Relaxed point defects in Al5LiTe2Sb4 (C2)

Each is one defect in a periodic cell, named by the atoms that it adds and removes. Nearby atoms may have rearranged, and its site needn't be the most stable one. Unless it was free, the lattice is the bulk crystal's, which may come from another functional.

Li in place of one Sb atom (Al20Li5Sb15Te8, charge +3, atomic moments summing to 0.2 μB), relaxed in r2SCAN+rVV10:
48
Lattice="-3.0769 9.2005 0 -12.3077 0 0.0001 -0.013 0 12.3808" pbc="T T T"
Li -9.248 3.134 0.003
Al -3.08 9.17 0.022
Li -6.074 5.976 0.052
Li -3.054 3.12 0.198
Li -11.802 6.527 0.374
Sb -4.674 7.688 1.461
Te -4.702 1.526 1.619
Te -10.819 1.625 1.565
Te -7.698 4.574 1.648
Te -13.684 4.831 1.6
Al -2.976 0 3.093
Al -12.354 3.164 3.149
Al -3.095 6.294 3.062
Al -9.357 0.163 3.245
Al -6.15 3.123 3.218
Al -8.86 5.869 3.527
Sb -4.553 4.693 4.638
Sb -7.664 1.561 4.698
Sb -1.561 1.633 4.653
Sb -10.788 4.621 4.738
Sb -13.842 7.691 4.692
Sb -7.613 7.79 4.721
Al -12.296 0.112 6.191
Al -3.047 3.172 6.224
Al -6.082 6.194 6.238
Al -6.137 0.04 6.265
Al -9.166 3.121 6.267
Al -12.283 6.218 6.271
Sb -4.561 1.599 7.736
Sb -10.69 1.561 7.753
Sb -13.842 4.706 7.807
Sb -7.661 4.702 7.787
Sb -10.748 7.733 7.781
Sb -4.611 7.807 7.759
Al -12.199 3.125 9.208
Al -6.007 3.205 9.217
Al -9.219 0.013 9.331
Al -9.209 6.256 9.317
Al -3.041 6.369 9.303
Al -3.128 0.046 9.351
Te -7.626 1.684 10.8
Te -10.781 4.702 10.824
Te -4.455 4.655 10.787
Te -1.469 1.643 10.856
Sb -7.604 7.604 10.957
Sb -13.72 7.728 10.991
Li -13.656 4.91 11.117
Al -6.095 0.065 12.228

Li in place of one Sb atom (Al20Li5Sb15Te8, charge -1, atomic moments summing to 0.4 μB), loosely relaxed in r2SCAN+rVV10:
48
Lattice="-3.0769 9.2005 0 -12.3077 0 0.0001 -0.013 0 12.3808" pbc="T T T"
Al -12.251 0.025 0.076
Li -3.211 2.998 0.186
Al -9.678 8.462 0.713
Li -11.809 6.716 0.79
Sb -4.65 7.729 1.5
Te -10.772 1.67 1.583
Te -7.578 4.577 1.627
Te -4.851 1.326 1.674
Te -13.81 4.739 1.652
Al -9.192 6.463 2.73
Al -11.952 9.085 2.735
Al -3.078 6.343 3.147
Al -3.008 0.013 3.17
Al -6.163 3.1 3.237
Al -12.272 3.191 3.185
Sb -10.635 4.808 4.514
Sb -7.728 1.531 4.648
Sb -7.666 7.675 4.648
Sb -13.718 7.814 4.584
Sb -1.508 1.644 4.689
Sb -4.559 4.697 4.676
Al -9.191 3.201 6.135
Al -12.23 6.232 6.133
Al -6.111 0.044 6.18
Al -12.237 0.071 6.184
Al -3.027 3.181 6.247
Al -6.145 6.194 6.248
Sb -10.67 1.612 7.723
Sb -4.569 1.6 7.735
Sb -13.784 4.746 7.766
Sb -7.706 4.692 7.807
Sb -10.737 7.738 7.753
Sb -4.633 7.809 7.768
Al -12.186 3.15 9.222
Al -9.133 0.097 9.349
Al -6.115 3.126 9.256
Al -3.004 6.393 9.292
Al -9.19 6.31 9.383
Al -6.297 9.194 9.417
Te -4.439 4.64 10.718
Te -7.491 1.523 10.887
Te -1.47 1.629 10.854
Te -10.803 4.72 10.863
Sb -13.682 7.769 10.995
Sb -7.739 7.699 11.107
Li -13.582 5.012 11.26
Li -9.133 3.129 12.323
Li -6.063 6.024 12.352

Li in place of one Sb atom (Al20Li5Sb15Te8, charge -3, atomic moments summing to 0.3 μB), loosely relaxed in r2SCAN+rVV10:
48
Lattice="-3.0769 9.2005 0 -12.3077 0 0.0001 -0.013 0 12.3808" pbc="T T T"
Li -6.077 5.964 0.029
Al -9.208 9.086 0.014
Li -9.21 3.025 0.076
Li -3.012 3.054 0.081
Li -12.225 5.929 0.092
Al -15.308 9.021 0.058
Te -4.622 1.498 1.626
Te -7.615 4.533 1.645
Sb -10.662 7.564 1.604
Sb -4.599 7.561 1.554
Te -10.756 1.407 1.655
Te -13.78 4.436 1.815
Al -3.022 6.148 3.2
Al -12.105 9.127 3.234
Al -6.057 9.099 3.161
Al -6.236 2.979 3.263
Li -12.008 5.852 3.312
Al -9.167 5.967 3.326
Al -12.038 3.005 3.515
Sb -4.601 4.577 4.701
Sb -7.645 7.667 4.72
Sb -1.507 1.441 4.753
Sb -7.92 1.73 4.847
Sb -13.723 7.575 4.808
Al -10.35 4.329 4.955
Al -6.253 0.037 6.142
Al -12.045 5.847 6.231
Al -3.048 3.036 6.255
Al -6.194 6.074 6.313
Al -15.313 9.148 6.356
Sb -10.626 1.636 7.591
Sb -7.909 4.508 7.577
Sb -4.645 1.514 7.755
Sb -13.834 4.564 7.829
Sb -4.614 7.609 7.818
Sb -10.79 7.67 7.781
Al -6.209 3.185 9.14
Al -12.202 2.951 9.204
Al -12.448 9.172 9.24
Al -9.145 6.165 9.254
Al -6.211 9.139 9.328
Al -3.036 6.139 9.377
Te -10.708 4.523 10.742
Te -7.641 1.516 10.811
Te -4.561 4.49 10.788
Te -1.464 1.474 10.902
Sb -7.623 7.593 10.946
Sb -13.727 7.559 10.952

Al in place of one Te atom (Al21Li4Sb16Te7, charge +1), relaxed in r2SCAN+rVV10:
48
Lattice="-3.0769 9.2005 0 -12.3077 0 0.0001 -0.013 0 12.3808" pbc="T T T"
Li -9.281 3.004 0.016
Li -3.056 2.987 0.043
Al -3.165 9.02 0.036
Li -12.363 5.91 0.062
Al -9.288 9.069 0.104
Al -7.024 5.66 1.462
Sb -11.023 7.7 1.484
Te -10.96 1.502 1.617
Te -4.631 1.467 1.572
Te -1.653 4.534 1.694
Sb -4.81 7.476 1.695
Al -6.193 3.364 2.783
Al -9.184 6.364 2.832
Al -9.251 0.016 3.17
Al -12.403 3.116 3.239
Al -6.198 9.176 3.234
Al -3.073 6.113 3.252
Sb -7.674 1.705 4.489
Sb -10.651 4.681 4.484
Sb -1.562 1.507 4.744
Sb -4.655 4.554 4.695
Sb -13.85 7.68 4.735
Sb -7.779 7.673 4.72
Al -6.263 0.07 6.15
Al -9.241 3.097 6.112
Al -12.231 6.103 6.151
Al -6.225 6.092 6.208
Al -3.123 3.025 6.252
Al -3.13 9.137 6.292
Sb -10.728 1.501 7.695
Sb -13.814 4.562 7.701
Sb -4.651 1.45 7.78
Sb -7.771 4.579 7.769
Sb -4.696 7.58 7.804
Sb -10.798 7.679 7.764
Al -12.276 3.003 9.204
Al -6.166 3.049 9.224
Al -9.287 6.117 9.331
Al -3.045 6.068 9.257
Al -12.418 9.108 9.334
Al -6.338 9.003 9.376
Te -1.564 1.435 10.814
Te -10.817 4.506 10.785
Te -4.568 4.452 10.767
Te -7.655 1.491 10.854
Sb -13.876 7.541 10.947
Sb -7.746 7.386 11.142
Li -5.098 6.989 11.342

Al in place of one Te atom (Al21Li4Sb16Te7, charge +3), loosely relaxed in r2SCAN+rVV10:
48
Lattice="-3.0769 9.2005 0 -12.3077 0 0.0001 -0.013 0 12.3808" pbc="T T T"
Li -3.024 2.941 0.033
Li -12.372 5.815 0.05
Li -9.174 3.108 0.07
Al -9.246 9.024 0.118
Al -15.338 9.104 0.056
Al -6.24 5.515 0.584
Sb -11.03 7.633 1.447
Te -4.669 1.488 1.554
Te -10.884 1.579 1.631
Sb -4.677 7.547 1.601
Te -1.669 4.504 1.691
Al -6.195 3.415 2.759
Al -6.231 9.116 3.138
Al -9.251 0.01 3.153
Al -12.487 3.047 3.244
Al -3.031 6.139 3.229
Al -9.69 6.502 3.372
Sb -7.684 1.729 4.444
Sb -4.655 4.6 4.642
Sb -1.634 1.417 4.721
Sb -10.852 4.552 4.703
Sb -7.744 7.621 4.715
Sb -13.833 7.68 4.744
Al -6.274 0.071 6.127
Al -9.229 3.035 6.168
Al -3.175 2.994 6.195
Al -6.227 6.023 6.242
Al -12.356 6.106 6.303
Al -3.142 9.118 6.274
Sb -10.745 1.456 7.7
Sb -4.688 1.465 7.789
Sb -7.783 4.546 7.8
Sb -1.61 4.485 7.766
Sb -4.703 7.555 7.799
Sb -10.786 7.673 7.779
Al -12.272 2.968 9.207
Al -6.238 2.997 9.283
Al -9.299 6.085 9.342
Al -3.031 6.096 9.29
Al -6.347 9.013 9.324
Al -12.413 9.092 9.332
Te -1.547 1.395 10.804
Te -10.808 4.464 10.778
Te -7.672 1.429 10.908
Te -4.676 4.48 10.904
Li -4.812 7.412 11.019
Sb -13.83 7.532 10.968
Sb -7.694 7.347 11.136

Al in place of one Te atom (Al21Li4Sb16Te7, charge -1), relaxed in r2SCAN+rVV10:
48
Lattice="-3.0769 9.2005 0 -12.3077 0 0.0001 -0.013 0 12.3808" pbc="T T T"
Li -12.326 5.962 0.008
Li -9.61 2.708 0.158
Li -5.905 6.259 0.244
Te -7.761 4.529 1.545
Sb -10.822 7.601 1.472
Te -4.683 1.555 1.561
Sb -4.177 8.17 1.612
Te -1.661 4.625 1.656
Al -11.342 1.087 1.915
Al -9.255 6.167 3.045
Al -12.358 9.174 2.98
Al -3.001 0.06 3.122
Al -12.422 3.055 3.119
Al -3.047 6.276 3.144
Al -6.249 3.097 3.152
Sb -7.756 1.5 4.618
Sb -10.805 4.621 4.598
Sb -4.645 4.665 4.605
Sb -7.666 7.669 4.579
Sb -13.772 7.666 4.733
Sb -1.659 1.624 4.785
Al -9.259 3.091 6.132
Al -9.232 9.199 6.124
Al -12.281 6.111 6.235
Al -6.2 6.135 6.181
Al -3.105 9.2 6.163
Al -3.19 3.135 6.257
Sb -10.755 1.531 7.687
Sb -7.758 4.618 7.743
Sb -1.595 4.638 7.742
Sb -10.699 7.65 7.719
Sb -4.666 7.676 7.697
Sb -4.703 1.544 7.755
Al -12.283 3.112 9.157
Al -12.32 9.122 9.203
Al -6.255 9.149 9.244
Al -6.197 3.106 9.279
Al -3.119 6.199 9.265
Al -9.203 6.185 9.366
Te -1.554 1.58 10.68
Te -10.737 4.501 10.771
Te -4.646 4.62 10.78
Sb -13.747 7.567 10.767
Te -7.735 1.524 10.864
Sb -7.593 7.622 10.954
Al -11.915 0.296 11.988
Li -3.087 3.09 12.368
Al -9.26 9.077 12.379

Al in place of one Te atom (Al21Li4Sb16Te7, charge -3), relaxed in r2SCAN+rVV10:
48
Lattice="-3.0769 9.2005 0 -12.3077 0 0.0001 -0.013 0 12.3808" pbc="T T T"
Li -3.001 3.061 0.025
Al -9.228 9.071 0.03
Li -12.281 5.928 0.051
Al -15.223 9.184 0.276
Al -10.769 1.808 1.252
Sb -4.755 7.629 1.469
Sb -10.855 7.665 1.514
Te -4.682 1.554 1.613
Te -7.701 4.62 1.723
Te -1.644 4.622 1.717
Al -9.474 0.209 2.757
Al -12.222 2.948 2.963
Al -9.32 6.218 3.12
Al -3.167 6.253 3.106
Al -6.117 9.14 3.137
Al -6.242 3.08 3.242
Sb -7.829 1.487 4.609
Sb -1.558 1.568 4.641
Sb -10.848 4.627 4.634
Sb -13.841 7.731 4.589
Sb -4.62 4.628 4.681
Sb -7.74 7.678 4.696
Al -6.252 0.032 6.176
Al -9.268 3.109 6.157
Al -3.067 3.072 6.194
Al -6.191 6.134 6.222
Al -12.38 6.158 6.168
Al -3.102 9.182 6.154
Sb -10.775 1.526 7.721
Sb -4.615 1.51 7.685
Sb -10.862 7.707 7.734
Sb -4.633 7.664 7.746
Sb -7.756 4.627 7.767
Sb -1.566 4.605 7.778
Al -6.107 3.075 9.185
Al -12.271 3.061 9.269
Al -9.281 6.247 9.291
Al -3.058 6.199 9.327
Al -6.193 9.191 9.292
Al -12.434 9.132 9.356
Te -7.606 1.528 10.792
Te -1.47 1.464 10.819
Te -10.684 4.543 10.768
Te -4.595 4.536 10.754
Sb -7.642 7.642 10.878
Sb -13.845 7.589 10.975
Li -9.036 3.143 12.335
Li -6.197 5.96 12.376

Al in place of one Te atom (Al21Li4Sb16Te7, charge +2, atomic moments summing to 0.3 μB), loosely relaxed in r2SCAN+rVV10:
48
Lattice="-3.0769 9.2005 0 -12.3077 0 0.0001 -0.013 0 12.3808" pbc="T T T"
Li -3.071 2.971 0.033
Li -12.351 5.828 0.03
Al -9.239 9.051 0.094
Al -3.063 9.082 0.078
Li -9.025 3.255 0.204
Al -6.561 5.541 0.626
Sb -10.992 7.626 1.44
Te -4.639 1.449 1.582
Te -10.854 1.562 1.617
Sb -4.726 7.484 1.569
Te -1.631 4.489 1.681
Al -6.236 3.342 2.781
Al -6.198 9.083 3.138
Al -12.45 3.026 3.236
Al -3.066 6.101 3.19
Al -9.554 6.411 3.246
Al -12.318 9.171 3.155
Sb -7.685 1.664 4.488
Sb -4.661 4.558 4.633
Sb -1.619 1.418 4.72
Sb -10.806 4.552 4.669
Sb -13.857 7.643 4.714
Sb -7.734 7.605 4.715
Al -6.264 0.042 6.144
Al -9.229 3.013 6.174
Al -3.145 3.022 6.197
Al -6.204 6.016 6.233
Al -12.342 6.102 6.272
Al -3.129 9.106 6.268
Sb -10.753 1.453 7.721
Sb -4.694 1.518 7.755
Sb -1.583 4.503 7.791
Sb -7.784 4.551 7.788
Sb -4.702 7.568 7.803
Sb -10.801 7.667 7.779
Al -12.248 2.988 9.246
Al -6.241 3.019 9.295
Al -9.285 6.109 9.334
Al -3.069 6.076 9.315
Al -6.352 9.089 9.286
Al -12.414 9.092 9.354
Te -1.545 1.428 10.822
Te -10.738 4.457 10.806
Te -7.698 1.467 10.927
Te -4.769 4.521 10.954
Li -4.871 7.418 11.016
Sb -13.855 7.528 10.974
Sb -7.69 7.456 11.044

Al in place of one Li atom (Al21Li3Sb16Te8, charge +2), loosely relaxed in r2SCAN+rVV10:
48
Lattice="-3.0769 9.2005 0 -12.3077 0 0.0001 -0.013 0 12.3808" pbc="T T T"
Li -9.241 3.08 0.02
Al -3.113 9.129 0.058
Sb -4.713 7.613 1.447
Sb -10.753 7.686 1.523
Te -10.809 1.539 1.566
Te -4.676 1.547 1.579
Te -7.726 4.546 1.62
Te -13.824 4.656 1.562
Al -9.197 6.127 3.11
Al -3.126 6.27 3.088
Al -6.118 9.145 3.077
Al -12.306 9.174 3.134
Al -12.313 3.102 3.158
Al -6.215 3.081 3.176
Sb -1.574 1.559 4.617
Sb -4.596 4.624 4.605
Sb -7.682 7.667 4.642
Sb -7.721 1.523 4.683
Sb -10.752 4.618 4.651
Sb -13.847 7.675 4.674
Al -12.322 0.029 6.183
Al -9.23 3.086 6.214
Al -3.088 3.091 6.165
Al -12.318 6.122 6.195
Al -6.158 6.121 6.185
Al -9.228 9.176 6.186
Sb -4.596 1.527 7.693
Sb -1.574 4.616 7.734
Sb -10.786 7.661 7.722
Sb -4.632 7.689 7.714
Sb -10.77 1.557 7.753
Sb -7.727 4.628 7.768
Al -12.334 3.089 9.234
Al -6.098 3.092 9.185
Al -3.122 6.142 9.255
Al -9.198 6.261 9.3
Al -6.219 9.146 9.272
Al -12.303 9.189 9.257
Te -4.585 4.551 10.746
Te -1.505 1.514 10.818
Te -7.669 1.576 10.804
Te -10.806 4.638 10.818
Sb -13.865 7.685 10.843
Sb -7.616 7.627 10.923
Al -9.208 9.16 12.313
Li -3.082 3.063 12.374
Li -6.167 5.937 12.372
Al -12.316 6.199 12.376

Te in place of one Sb atom (Al40Li8Sb31Te17, charge +1), relaxed in r2SCAN+rVV10:
96
Lattice="12.3077 0 -0.0001 -0.013 0 12.3808 0 -18.401 0" pbc="T T T"
Li 3.081 -15.301 0.004
Li 9.256 -15.273 0.02
Li 6.178 -12.396 0.016
Li 0.064 -12.332 0.034
Li 0 -6.069 0.013
Li 6.154 -6.087 0.005
Li 3.089 -3.183 0.009
Li 9.241 -3.19 0.01
Al 0.01 -0.075 0.005
Al 6.169 -0.068 0.007
Sb 7.661 -10.759 1.48
Sb 4.585 -1.557 1.482
Sb 10.729 -1.555 1.482
Te 1.507 -16.837 1.573
Te 7.664 -16.824 1.572
Te 4.597 -13.814 1.629
Te 10.793 -13.78 1.627
Te 1.586 -10.675 1.575
Te 4.57 -7.639 1.578
Te 10.738 -7.634 1.568
Te 1.516 -4.601 1.634
Te 7.674 -4.621 1.633
Al 9.227 -12.191 3.074
Al 6.228 -9.231 3.085
Al 0.001 -2.957 3.086
Al 6.162 -2.968 3.082
Al 3.133 -0.037 3.089
Al 9.285 -0.03 3.091
Al 6.118 -15.307 3.188
Al 12.259 -15.311 3.167
Al 3.15 -12.253 3.173
Al 12.287 -9.162 3.167
Al 3.027 -6.059 3.174
Al 9.184 -6.072 3.191
Sb 1.539 -13.763 4.646
Sb 7.718 -13.753 4.635
Sb 4.642 -4.542 4.634
Sb 10.796 -4.537 4.634
Sb 4.588 -16.856 4.673
Sb 10.744 -16.85 4.677
Sb 4.646 -10.684 4.671
Sb 10.772 -10.729 4.666
Sb 1.529 -7.634 4.679
Sb 7.667 -7.645 4.674
Sb 1.556 -1.499 4.664
Sb 7.708 -1.5 4.659
Al 0.004 -18.38 6.204
Al 6.157 -18.386 6.201
Al 3.088 -15.287 6.206
Al 9.233 -15.283 6.205
Al 0.002 -12.25 6.219
Al 6.17 -12.255 6.21
Al 3.076 -9.181 6.211
Al 9.226 -9.175 6.205
Al 6.153 -6.069 6.201
Al 12.298 -6.065 6.202
Al 3.078 -3.044 6.203
Al 9.232 -3.04 6.201
Sb 7.722 -16.852 7.728
Sb 1.564 -16.84 7.734
Sb 1.524 -10.698 7.741
Sb 4.642 -7.646 7.728
Sb 10.794 -7.642 7.722
Sb 4.601 -1.498 7.74
Sb 10.757 -1.497 7.74
Sb 4.602 -13.751 7.761
Sb 10.75 -13.753 7.772
Sb 7.692 -10.707 7.754
Sb 1.514 -4.548 7.764
Sb 7.667 -4.54 7.76
Al 0.042 -15.292 9.236
Al 6.205 -15.297 9.221
Al 3.129 -6.074 9.216
Al 9.271 -6.077 9.212
Al 3.069 -12.188 9.297
Al 9.245 -12.181 9.33
Al 6.107 -9.222 9.307
Al 12.244 -9.228 9.299
Al -0.002 -2.965 9.312
Al 6.155 -2.961 9.313
Al 3.027 -0.027 9.309
Al 9.182 -0.029 9.313
Te 4.658 -16.832 10.824
Te 10.807 -16.832 10.834
Te 1.563 -13.799 10.77
Te 7.716 -13.815 10.761
Te 1.559 -7.628 10.834
Te 7.727 -7.628 10.822
Te 4.637 -4.608 10.756
Te 10.788 -4.613 10.752
Sb 4.661 -10.791 10.908
Sb 10.826 -10.75 10.926
Sb 1.583 -1.56 10.91
Sb 7.739 -1.559 10.915
Al 3.136 -9.21 12.317
Al 9.218 -9.269 12.376

Sb in place of one Te atom (Al40Li8Sb33Te15, charge -1), relaxed in r2SCAN+rVV10:
96
Lattice="12.3077 0 -0.0001 -0.013 0 12.3808 0 -18.401 0" pbc="T T T"
Li 0.005 -12.4 0.003
Al 6.148 -0.082 0.003
Al 0.062 -0.012 0.066
Sb 10.727 -1.573 1.449
Sb 1.581 -16.763 1.464
Sb 1.509 -10.767 1.475
Sb 7.664 -10.748 1.476
Sb 4.576 -1.562 1.494
Te 7.661 -16.841 1.558
Te 4.648 -13.776 1.639
Te 10.741 -13.809 1.638
Te 4.579 -7.632 1.558
Te 10.744 -7.633 1.562
Te 1.522 -4.609 1.627
Te 7.674 -4.63 1.629
Al 3.058 -18.361 2.996
Al 0.025 -15.36 3.079
Al 3.075 -12.196 3.086
Al 9.235 -12.187 3.066
Al 0.058 -9.241 3.077
Al 6.206 -9.231 3.076
Al 6.161 -2.966 3.066
Al -0.001 -2.95 3.072
Al 9.308 -0.039 3.076
Al 6.111 -15.309 3.177
Al 3.033 -6.083 3.164
Al 9.193 -6.092 3.168
Sb 4.581 -16.875 4.647
Sb 10.763 -16.835 4.642
Sb 1.543 -13.767 4.616
Sb 7.72 -13.755 4.624
Sb 4.631 -10.706 4.643
Sb 10.782 -10.709 4.644
Sb 4.641 -4.545 4.62
Sb 10.796 -4.548 4.616
Sb 1.572 -1.496 4.631
Sb 7.711 -1.502 4.644
Sb 7.669 -7.652 4.658
Sb 1.515 -7.65 4.653
Al 0.003 -18.387 6.166
Al 6.149 -18.382 6.179
Al 3.081 -15.287 6.168
Al 9.245 -15.293 6.174
Al 0.011 -12.256 6.178
Al 6.158 -12.256 6.18
Al 3.082 -9.182 6.179
Al 9.233 -9.189 6.182
Al -0.001 -6.079 6.18
Al 6.155 -6.075 6.18
Al 3.07 -3.041 6.18
Al 9.231 -3.047 6.18
Sb 1.566 -16.852 7.709
Sb 7.724 -16.854 7.7
Sb 4.599 -13.757 7.74
Sb 10.753 -13.752 7.742
Sb 1.524 -10.693 7.715
Sb 7.681 -10.708 7.722
Sb 10.795 -7.65 7.708
Sb 4.643 -7.646 7.708
Sb 1.516 -4.554 7.743
Sb 7.668 -4.547 7.746
Sb 4.595 -1.5 7.726
Sb 10.754 -1.502 7.713
Al 0.038 -15.305 9.209
Al 6.2 -15.308 9.197
Al 3.121 -6.087 9.203
Al 9.273 -6.088 9.2
Al 3.074 -12.177 9.277
Al 9.236 -12.183 9.292
Al 6.102 -9.233 9.287
Al 12.257 -9.23 9.292
Al -0.002 -2.969 9.29
Al 6.149 -2.965 9.297
Al 3.004 -0.042 9.309
Al 9.184 -0.026 9.29
Te 1.558 -13.797 10.724
Te 7.712 -13.818 10.735
Te 4.632 -4.612 10.744
Te 10.782 -4.615 10.74
Te 10.799 -16.851 10.797
Te 4.652 -16.833 10.807
Te 1.577 -7.633 10.814
Te 7.728 -7.635 10.807
Sb 4.651 -10.762 10.886
Sb 10.813 -10.763 10.895
Sb 1.54 -1.564 10.901
Sb 7.729 -1.555 10.892
Li 9.236 -15.293 12.373
Li 3.126 -15.223 12.356
Li 6.171 -12.369 12.363
Al 3.073 -9.278 12.376
Al 9.233 -9.27 12.374
Li -0.005 -6.081 12.376
Li 6.145 -6.089 12.373
Li 3.069 -3.171 12.372
Li 9.211 -3.194 12.374
